Relaxed point defects in NaPrSe2 (R-3m)

Each is one defect in a periodic cell, named by the atoms that it adds and removes. Nearby atoms may have rearranged, and its site needn't be the most stable one. Unless it was free, the lattice is the bulk crystal's, which may come from another functional.

One interstitial Cu atom (CuNa3Pr3Se6), relaxed in r2SCAN+rVV10 with the lattice free:
13
Lattice="0 -2.4579 6.9614 -6.364 -3.6861 0.0003 6.364 -3.6861 0.0003" pbc="T T T"
Cu 4.255 -4.97 0.73
Se -2.109 -6.32 1.714
Se 2.236 -6.131 1.72
Se -0.09 -2.445 1.72
Pr -4.224 -4.96 3.412
Pr 0.006 -4.96 3.412
Pr 4.255 -4.986 3.656
Se 0.066 -7.382 5.147
Se 2.08 -3.696 5.147
Se -2.109 -3.799 5.282
Na -2.109 -6.466 6.886
Na -6.121 -6.029 6.89
Na 1.904 -6.029 6.89

One interstitial He atom (HeNa16Pr16Se32), relaxed in r2SCAN+rVV10 with the lattice free:
65
Lattice="-8.5756 -4.9511 -6.9028 0 -9.9022 6.9028 -17.1511 -9.9022 6.9028" pbc="T T T"
Se -8.524 -7.443 -5.076
Pr -12.877 -9.89 -3.42
Pr -8.575 -9.89 -3.42
Pr -6.429 -6.174 -3.42
Se -10.726 -8.635 -1.768
Na -21.456 -14.844 0.011
Na -17.147 -14.844 0.011
Na -12.905 -14.815 -0.005
Na -15.001 -11.127 0.011
Na -10.726 -11.112 0.015
Na -6.451 -11.127 0.011
Na -8.584 -7.408 0.021
Na -4.297 -7.396 0.011
Se -21.445 -17.314 1.8
Se -17.158 -17.314 1.8
Se -12.928 -17.345 1.827
Se -19.302 -13.613 1.767
Se -14.997 -13.608 1.79
Se -6.455 -13.608 1.79
Se -10.726 -13.531 1.827
Se -12.868 -9.883 1.8
Se -8.584 -9.883 1.8
Se -4.307 -9.877 1.767
Se -6.441 -6.17 1.8
Se -2.15 -6.151 1.79
Pr -17.152 -12.363 3.42
Pr -21.445 -19.787 3.472
Pr -17.158 -19.787 3.472
Pr -19.302 -16.073 3.459
Pr -15.023 -16.077 3.483
Pr -10.726 -16.073 3.456
Pr -12.871 -12.351 3.483
Pr -8.581 -12.351 3.483
Pr -10.726 -8.646 3.472
Pr -6.438 -8.647 3.459
Se -19.302 -18.543 5.137
Se -21.439 -14.821 5.13
Se -17.164 -14.821 5.13
Se -12.859 -14.842 5.135
Se -8.593 -14.842 5.135
Se -15.03 -11.124 5.13
Se -6.422 -11.124 5.13
Se -8.577 -7.412 5.137
Se -4.285 -7.422 5.13
Se -23.584 -18.552 5.151
Se -15.019 -18.552 5.151
Se -10.726 -11.116 5.151
Na -25.698 -24.717 6.898
Na -19.302 -21.024 6.904
Na -17.156 -17.298 6.914
Na -12.868 -17.31 6.924
Na -19.302 -13.639 6.898
Na -15.005 -13.603 6.918
Na -10.726 -13.6 6.924
Na -6.447 -13.603 6.918
He -2.15 -11.122 7.657
Se -17.145 -19.779 8.67
Se -15.011 -16.073 8.702
Se -10.726 -16.073 8.705
Pr -21.451 -22.266 10.323
Pr -19.302 -18.542 10.323
Pr -15.014 -18.549 10.362
Se -19.302 -21.024 11.914
Se -17.167 -17.324 12.033
Se -12.875 -17.314 12.04

One interstitial H atom (HNa16Pr16Se32, net moment 1 μB), relaxed in r2SCAN+rVV10 with the lattice free:
65
Lattice="-8.5622 -4.9434 -6.881 0 -9.8868 6.881 -17.1244 -9.8868 6.881" pbc="T T T"
Se -12.823 -7.416 -5.078
Se -6.431 -3.73 -5.078
Pr -17.125 -9.889 -3.429
Pr -12.852 -9.895 -3.42
Pr -8.563 -9.834 -3.392
Pr -10.654 -6.211 -3.392
Pr -6.471 -6.211 -3.392
Pr -4.287 -2.48 -3.427
H -8.563 -7.419 -3.189
Se -10.753 -8.683 -1.714
Na -21.415 -14.839 0.024
Na -17.125 -14.83 0.009
Na -12.834 -14.839 0.024
Na -8.563 -14.753 -0.016
Na -10.709 -11.152 0.026
Na -6.416 -11.152 0.026
Na -19.262 -11.128 0.009
Na -14.988 -11.128 0.009
Na -8.563 -7.419 0.001
Na -4.256 -7.411 0.026
Na -2.211 -3.752 -0.016
Se -21.427 -17.303 1.803
Se -17.125 -17.3 1.788
Se -19.266 -13.598 1.791
Se -14.984 -13.598 1.791
Se -10.695 -13.617 1.803
Se -17.125 -9.89 1.791
Se -12.848 -9.893 1.788
Se -8.563 -9.89 1.783
Se -4.277 -9.893 1.788
Se -10.703 -6.183 1.783
Se -6.422 -6.183 1.783
Se -2.129 -6.166 1.803
Pr -21.398 -19.782 3.461
Pr -19.272 -16.072 3.454
Pr -14.978 -16.072 3.454
Pr -17.125 -12.362 3.466
Pr -12.838 -12.366 3.454
Pr -8.563 -12.353 3.461
Pr -10.704 -8.655 3.452
Pr -6.421 -8.655 3.452
Pr -2.14 -8.648 3.454
Se -19.257 -18.539 5.128
Se -14.992 -18.539 5.128
Se -21.432 -14.849 5.117
Se -17.125 -14.836 5.129
Se -12.818 -14.849 5.117
Se -19.268 -11.125 5.129
Se -14.982 -11.125 5.129
Se -10.709 -11.12 5.128
Se -6.416 -11.12 5.128
Se -12.842 -7.427 5.128
Se -8.563 -7.419 5.122
Se -4.284 -7.427 5.128
Se -23.497 -18.57 5.167
Se -8.563 -14.777 5.167
Na -17.125 -17.295 6.905
Na -12.869 -17.298 6.907
Na -14.914 -13.638 6.865
Na -10.723 -13.58 6.907
Na -6.402 -13.58 6.907
Se -17.125 -12.362 8.46
Se -14.997 -16.053 8.684
Pr -14.985 -18.535 10.335
Se -17.125 -17.275 11.998

One interstitial B atom (BNa16Pr16Se32, net moment 1 μB), relaxed in r2SCAN+rVV10 with the lattice free:
65
Lattice="8.474 4.993 6.9694 -8.4737 4.9928 6.9692 -16.9477 -9.8858 6.899" pbc="T T T"
Se 2.039 1.252 1.764
Pr -6.09 -1.172 3.427
Pr -2.376 -1.171 3.428
Pr -8.424 -4.912 3.465
Pr -0.053 2.487 3.476
Pr -4.234 2.548 3.895
Se -0.099 0.015 5.08
Se -2.015 3.793 5.294
Se -4.234 0.003 5.521
Na 4.244 4.694 6.683
Na -8.398 -2.434 6.902
Na -10.539 1.186 6.895
Na -6.432 1.264 7.048
Na -2.039 1.262 7.049
Na -4.236 5.026 7.017
Na 0.085 4.965 6.952
Na 8.392 4.967 6.952
Se -12.707 2.256 8.604
Se -17.005 -4.933 8.71
Se -12.708 -4.934 8.674
Se -14.859 -1.241 8.705
Se -10.554 -1.241 8.703
Se -2.034 6.245 8.732
Se -6.373 -1.192 8.796
Se -4.234 2.55 8.77
Se -8.573 2.559 8.766
Se 0.106 2.558 8.767
B 4.241 5.498 9.227
Pr -14.838 -3.69 10.354
Pr -10.575 -3.69 10.351
Pr -12.706 -0.01 10.394
Pr -8.516 0.081 10.433
Pr -4.233 0.077 10.432
Pr -6.416 3.764 10.418
Pr -2.051 3.764 10.418
Pr 0.061 7.479 10.442
Pr -19.057 -3.641 10.461
Pr -6.356 -3.641 10.459
Se -14.857 -6.22 11.984
Se 0.106 5.007 12.048
Se -12.705 -2.519 12.057
Se -16.881 -2.417 12.114
Se -8.533 -2.417 12.112
Se -4.234 -2.395 12.134
Se -14.758 1.315 12.088
Se -10.655 1.317 12.088
Se -6.379 1.312 12.106
Se -2.088 1.312 12.107
Se -4.234 5.004 12.055
Na -14.72 -1.074 13.85
Na -10.682 -1.069 13.849
Na -19.014 -1.148 13.87
Na -6.404 -1.148 13.871
Na -8.538 2.561 13.877
Na -4.235 2.567 13.878
Na -6.403 6.18 13.865
Na -12.709 2.491 14.005
Se -14.519 -3.558 15.557
Se -10.893 -3.556 15.559
Se -16.881 0.059 15.676
Se -12.706 0.04 15.834
Se -10.567 3.8 15.766
Pr -21.181 -2.448 17.254
Se -19.03 -1.228 18.951
Se -14.927 -1.1 19.161

One interstitial C atom (CNa16Pr16Se32, net moment 2 μB), relaxed in r2SCAN+rVV10 with the lattice free:
65
Lattice="-8.5615 -4.943 -6.9369 0 -9.8859 6.9369 -17.123 -9.8859 6.9369" pbc="T T T"
Se -8.567 -7.39 -5.13
Se -6.388 -3.711 -5.145
Pr -17.091 -9.875 -3.443
Pr -8.549 -9.875 -3.443
Pr -6.406 -6.163 -3.443
Se -10.704 -8.61 -1.804
Na -19.239 -11.114 0.016
Na -14.966 -11.098 -0.012
Na -10.673 -11.098 -0.012
Na -8.566 -7.39 0.001
Na -6.409 -3.712 -0.012
Na -12.82 -7.632 0.102
Se -15.012 -13.555 1.716
Se -10.627 -13.555 1.716
Se -4.258 -2.523 1.716
Se -21.381 -17.287 1.836
Se -17.073 -17.276 1.807
Se -19.252 -13.597 1.792
Se -12.82 -9.909 1.807
Se -8.545 -9.862 1.792
Se -4.258 -9.877 1.795
Se -10.675 -6.173 1.836
Se -6.415 -6.173 1.792
Se -2.102 -6.173 1.792
Pr -14.913 -16.029 3.414
Pr -10.726 -16.029 3.414
Pr -12.82 -12.403 3.414
Pr -17.1 -12.349 3.441
Pr -8.54 -12.349 3.441
Pr -4.258 -4.933 3.441
Pr -21.381 -19.763 3.502
Pr -19.234 -16.049 3.493
Pr -21.381 -12.349 3.471
Pr -14.963 -8.652 3.493
Pr -10.677 -8.652 3.493
Pr -6.399 -8.642 3.471
C -12.82 -14.82 4.135
Se -14.935 -18.496 5.132
Se -17.061 -14.815 5.132
Se -8.579 -14.815 5.132
Se -14.945 -11.15 5.132
Se -10.694 -11.15 5.132
Se -19.233 -11.118 5.133
Se -6.406 -11.118 5.133
Se -4.258 -7.397 5.133
Se -23.532 -18.522 5.164
Se -19.231 -18.522 5.164
Se -21.381 -14.82 5.152
Se -12.82 -7.418 5.164
Se -8.539 -7.406 5.152
Se -12.82 -14.82 5.957
Na -17.074 -17.276 6.937
Na -19.231 -13.598 6.925
Na -17.084 -9.88 6.925
Na -12.82 -9.908 6.937
Na -8.555 -9.88 6.925
Na -4.258 -9.877 6.92
Na -23.524 -21 6.953
Na -21.381 -17.289 6.953
Na -15.156 -13.472 7.039
Na -10.484 -13.472 7.039
Se -17.095 -19.748 8.729
Se -14.964 -16.058 8.773
Pr -19.241 -18.527 10.408
Se -17.101 -17.292 12.089

One interstitial Cl atom (ClNa16Pr16Se32), relaxed in r2SCAN+rVV10 with the lattice free:
65
Lattice="0.0657 -9.95 6.9977 -8.4948 4.9452 6.8767 -17.0573 -9.9511 6.8366" pbc="T T T"
Cl -4.121 -2.237 1.869
Pr -6.417 -1.188 3.505
Pr -4.088 -5.04 3.821
Se -8.461 -7.363 5.128
Se -4.211 0.03 5.108
Se -6.338 -3.674 5.182
Se -4.174 -7.481 5.299
Na -16.996 -9.908 6.831
Na -12.683 -2.512 6.845
Na -12.711 -9.891 6.872
Na -8.493 -9.857 6.943
Na -10.571 -6.153 6.89
Na -14.837 -6.138 6.856
Na -8.482 -2.488 6.932
Na -10.634 1.189 6.871
Na -4.145 -9.926 7.006
Na -6.35 -6.173 7.004
Se -17.029 -12.408 8.634
Se -19.127 -8.674 8.593
Se -14.835 -8.67 8.643
Se -16.923 -4.904 8.647
Se -12.701 -12.402 8.664
Se -8.455 -12.304 8.719
Se -10.539 -8.666 8.706
Se -12.674 -4.957 8.739
Se -8.405 -4.958 8.747
Se -6.267 -8.711 8.772
Se -10.608 -1.236 8.77
Pr -16.996 -7.401 10.235
Pr -14.831 -11.171 10.3
Pr -19.074 -11.081 10.314
Pr -12.674 -7.468 10.335
Pr -21.265 -7.408 10.289
Pr -19.094 -3.668 10.302
Pr -12.669 -14.873 10.382
Pr -10.586 -11.172 10.396
Pr -8.416 -7.438 10.423
Pr -10.519 -3.755 10.409
Pr -14.803 -3.831 10.546
Se -17.033 -9.908 11.949
Se -16.968 -17.345 12.045
Se -10.482 -13.669 12.028
Se -19.1 -13.577 12.008
Se -14.851 -13.632 11.987
Se -12.743 -9.923 12.018
Se -19.099 -6.18 11.954
Se -12.682 -17.344 12.083
Se -8.432 -9.927 12.124
Se -14.841 -6.236 12.055
Se -10.574 -6.23 12.106
Na -15.258 -8.463 13.441
Na -17.217 -12.408 13.607
Na -21.248 -12.364 13.824
Na -23.362 -8.685 13.752
Na -19.131 -8.656 13.778
Na -19.003 -16.118 13.884
Se -15.212 -11.918 15.364
Se -14.203 -9.813 15.425
Se -21.165 -14.889 15.599
Se -23.33 -11.188 15.555
Se -19.064 -11.157 15.577
Pr -25.438 -9.954 17.189
Pr -16.782 -9.953 17.151
Pr -23.309 -13.651 17.271
Se -23.331 -16.14 18.95

One interstitial Fe atom (FeNa16Pr16Se32, net moment 2.5 μB), relaxed in r2SCAN+rVV10 with the lattice free:
65
Lattice="-8.5745 -4.9505 -6.9011 0 -9.901 6.9011 -17.149 -9.901 6.9011" pbc="T T T"
Se -8.556 -7.437 -5.117
Pr -12.86 -9.898 -3.44
Pr -10.557 -6.283 -3.288
Se -15.014 -8.741 -1.715
Se -10.707 -8.741 -1.715
Se -8.503 -4.923 -1.715
Na -21.435 -14.813 0.027
Na -14.972 -11.175 0.007
Na -10.749 -11.175 0.007
Na -19.28 -11.147 -0.013
Na -12.86 -7.454 0.014
Na -8.538 -7.448 0.027
Na -2.156 -3.67 0.007
Se -4.286 -9.903 1.739
Se -21.435 -17.332 1.76
Se -17.164 -17.338 1.784
Se -12.86 -17.236 1.826
Se -14.924 -13.662 1.826
Se -10.797 -13.662 1.826
Se -19.26 -13.621 1.766
Se -6.461 -13.621 1.766
Se -17.127 -9.928 1.766
Se -12.86 -9.884 1.784
Se -8.594 -9.928 1.766
Se -10.719 -6.189 1.76
Se -6.418 -6.16 1.766
Se -2.153 -6.16 1.766
Fe -12.86 -14.854 2.362
Pr -21.435 -12.39 3.391
Pr -6.439 -8.66 3.391
Pr -23.553 -16.093 3.455
Pr -19.317 -16.093 3.455
Pr -17.143 -12.381 3.461
Pr -8.577 -12.381 3.461
Pr -10.705 -8.642 3.455
Pr -8.588 -4.974 3.455
Pr -15.164 -16.184 3.613
Pr -12.86 -12.193 3.613
Se -12.86 -14.854 5.018
Se -23.575 -18.568 5.123
Se -19.295 -18.568 5.123
Se -21.435 -14.825 5.128
Se -19.285 -11.144 5.079
Se -6.436 -11.144 5.079
Se -8.548 -7.442 5.128
Se -4.286 -7.42 5.079
Se -17.218 -14.824 5.186
Se -15.065 -11.094 5.186
Se -10.656 -11.094 5.186
Na -4.286 -9.903 6.466
Na -23.59 -21.048 6.888
Na -21.435 -17.315 6.888
Na -17.182 -17.349 6.929
Na -15.027 -13.603 6.915
Na -10.694 -13.603 6.915
Na -6.416 -13.571 6.908
Na -8.528 -9.914 6.908
Na -0.044 -9.914 6.908
Se -15.001 -16.09 8.661
Pr -19.281 -18.561 10.292
Pr -15.015 -18.543 10.356
Pr -17.133 -14.875 10.356
Pr -12.86 -14.854 10.35
Se -17.173 -17.343 12.029
Se -12.86 -17.325 12.024

One interstitial Ni atom (Na16NiPr16Se32), relaxed in r2SCAN+rVV10 with the lattice free:
65
Lattice="-8.5749 -4.9507 -6.8868 0 -9.9014 6.8868 -17.1498 -9.9014 6.8868" pbc="T T T"
Se -8.574 -7.413 -5.079
Pr -12.828 -9.869 -3.428
Ni -8.574 -7.413 -2.607
Se -10.617 -8.593 -1.821
Se -6.53 -8.593 -1.821
Se -8.574 -5.053 -1.821
Na -17.148 -14.85 0.006
Na -21.421 -14.831 -0.012
Na -12.875 -14.831 -0.012
Na -8.574 -14.816 -0.007
Na -14.995 -11.12 0.006
Na -10.68 -11.082 -0.014
Na -6.467 -11.082 -0.014
Na -12.804 -7.403 -0.014
Na -4.343 -7.403 -0.014
Na -6.449 -3.754 -0.014
Na -2.162 -3.711 -0.007
Na -8.574 -7.413 0.211
Se -10.724 -13.531 1.726
Se -6.423 -13.531 1.726
Se -2.2 -6.216 1.726
Se -17.148 -17.333 1.775
Se -19.289 -13.6 1.775
Se -15.008 -13.6 1.775
Se -12.845 -9.879 1.775
Se -8.574 -9.897 1.817
Se -4.302 -9.879 1.775
Se -6.422 -6.171 1.817
Pr -23.475 -16.016 3.324
Pr -10.822 -16.016 3.324
Pr -19.279 -16.078 3.439
Pr -15.018 -16.078 3.439
Pr -17.148 -12.364 3.444
Pr -12.866 -12.352 3.439
Pr -4.281 -12.352 3.439
Pr -14.997 -8.661 3.439
Pr -2.15 -8.661 3.439
Pr -21.469 -19.771 3.459
Pr -17.148 -19.786 3.476
Pr -8.574 -12.401 3.459
Pr -10.72 -8.652 3.476
Pr -6.427 -8.652 3.476
Se -19.312 -18.547 5.121
Se -14.985 -18.547 5.121
Se -21.415 -14.827 5.106
Se -17.148 -14.836 5.118
Se -12.881 -14.827 5.106
Se -15.007 -11.127 5.118
Se -10.712 -11.146 5.121
Se -6.435 -11.146 5.121
Se -8.574 -7.413 5.138
Se -4.271 -7.398 5.121
Na -19.302 -21.022 6.893
Na -17.148 -17.331 6.875
Na -10.698 -13.656 6.873
Na -14.985 -13.613 6.88
Se -14.947 -16.118 8.613
Se -12.797 -12.393 8.613
Se -4.35 -12.393 8.613
Se -17.148 -19.793 8.661
Se -10.725 -16.072 8.704
Pr -17.148 -14.96 10.211
Se -19.29 -21.029 12.005
Se -17.148 -17.338 11.993
Se -12.876 -17.299 12.008

One interstitial N atom (NNa16Pr16Se32, net moment 1 μB), relaxed in r2SCAN+rVV10 with the lattice free:
65
Lattice="0.0288 -9.8717 6.9002 -8.536 4.9683 6.9112 -17.0662 -9.8517 6.8576" pbc="T T T"
Pr -8.506 -4.919 3.432
Pr -2.231 -1.221 3.455
Pr -4.307 2.374 3.51
N -4.289 -0.014 3.932
Se -2.142 -3.711 5.097
Se -6.343 -3.631 5.056
Na -10.657 -6.151 6.872
Na -2.13 -6.175 6.887
Na -6.364 -6.133 6.852
Na -8.475 -2.419 6.864
Na -4.214 -2.664 6.983
Na -6.559 1.408 6.991
Se -8.468 -12.308 8.642
Se -19.177 -8.591 8.608
Se -14.923 -8.62 8.637
Se -10.659 -8.623 8.639
Se -6.423 -8.564 8.561
Se -17.073 -4.899 8.636
Se -12.79 -4.909 8.64
Se -8.503 -4.886 8.636
Se -14.944 -1.209 8.638
Se -10.626 -1.207 8.637
Se -17.103 -12.29 8.651
Se -12.767 -12.311 8.666
Pr -6.287 -11.056 10.195
Pr -12.762 -14.784 10.327
Pr -14.935 -11.078 10.321
Pr -10.62 -11.072 10.336
Pr -17.073 -7.38 10.293
Pr -12.791 -7.377 10.317
Pr -8.513 -7.373 10.283
Pr -19.207 -3.681 10.323
Pr -14.93 -3.675 10.316
Pr -10.647 -3.671 10.314
Pr -6.372 -3.684 10.342
Pr -12.788 0.024 10.281
Pr -8.522 0.036 10.346
Se -14.921 -13.554 11.981
Se -10.616 -13.547 11.995
Se -12.774 -9.855 11.983
Se -17.097 -9.847 11.978
Se -8.42 -9.845 11.96
Se -19.204 -6.156 11.991
Se -14.93 -6.144 11.981
Se -10.644 -6.144 11.977
Se -6.404 -6.148 12.015
Se -17.063 -2.422 11.988
Se -12.788 -2.431 11.976
Se -8.516 -2.437 12.005
Se -21.282 -9.8 12.619
Na -14.913 -8.632 13.743
Na -10.6 -8.611 13.749
Na -14.911 -16.023 13.762
Na -17.068 -12.315 13.755
Na -12.763 -12.319 13.769
Na -21.336 -4.899 13.77
Na -17.068 -4.879 13.752
Na -12.76 -4.883 13.76
Na -8.525 -4.903 13.799
Na -18.98 -8.476 13.874
Se -12.747 -7.446 15.448
Se -23.419 -11.038 15.525
Se -21.308 -14.835 15.568
Se -19.162 -11.054 15.569
Se -21.311 -12.3 18.89
